Relaxed point defects in In4As3P (P-43m)

Each is one defect in a periodic cell, named by the atoms that it adds and removes. Nearby atoms may have rearranged, and its site needn't be the most stable one. Unless it was free, the lattice is the bulk crystal's, which may come from another functional.

One interstitial Ar atom (ArAs24In32P8), relaxed in r2SCAN+rVV10 with the lattice free:
65
Lattice="12.1199 0 0 0 12.1199 0 0 0 12.1199" pbc="T T T"
In 1.398 1.376 1.376
In 4.684 4.662 1.376
In 7.582 1.477 1.477
In 10.62 4.561 1.478
In 1.499 7.56 1.478
In 7.587 7.566 1.489
In 4.583 10.598 1.477
In 10.614 10.593 1.489
Ar 3.041 3.019 3.019
As 6.135 3.019 3.019
As 12.067 3.019 3.019
As 3.041 6.113 3.019
As 9.101 6.06 3.019
As 0 9.079 3.019
As 6.081 9.079 3.02
As 3.041 12.045 3.019
As 9.1 12.098 3.02
In 10.614 7.566 4.55
In 7.587 10.593 4.55
In 10.62 1.478 4.561
In 7.582 4.561 4.561
In 4.582 7.56 4.561
In 1.499 10.598 4.561
In 4.684 1.376 4.662
In 1.398 4.662 4.662
P 6.065 6.044 6.044
P 0.016 12.115 6.044
As 3.041 3.019 6.113
As 9.101 3.019 6.06
P 12.057 6.122 6.122
As 3.041 9.079 6.06
As 9.101 9.079 6.064
P 6.144 12.036 6.123
In 7.552 7.53 7.53
In 10.649 10.628 7.53
In 1.499 1.478 7.56
In 7.587 1.489 7.566
In 10.614 4.55 7.566
In 4.582 4.561 7.56
In 1.51 7.566 7.566
In 4.571 10.593 7.566
As 0 3.019 9.079
As 6.081 3.02 9.079
As 3.041 6.06 9.079
As 9.101 6.064 9.079
As 6.086 9.079 9.079
As 12.115 9.079 9.079
As 3.04 12.098 9.079
As 9.101 12.094 9.079
In 4.583 1.477 10.598
In 10.614 1.489 10.593
In 7.587 4.55 10.593
In 1.499 4.561 10.598
In 10.649 7.53 10.628
In 4.571 7.566 10.593
In 1.51 10.593 10.593
In 7.552 10.628 10.628
As 3.041 3.019 12.045
P 6.144 6.123 12.036
P 12.057 12.036 12.036
As 9.1 3.02 12.098
P 0.016 6.044 12.115
As 3.04 9.079 12.098
As 9.101 9.079 12.094
P 6.065 12.115 12.115
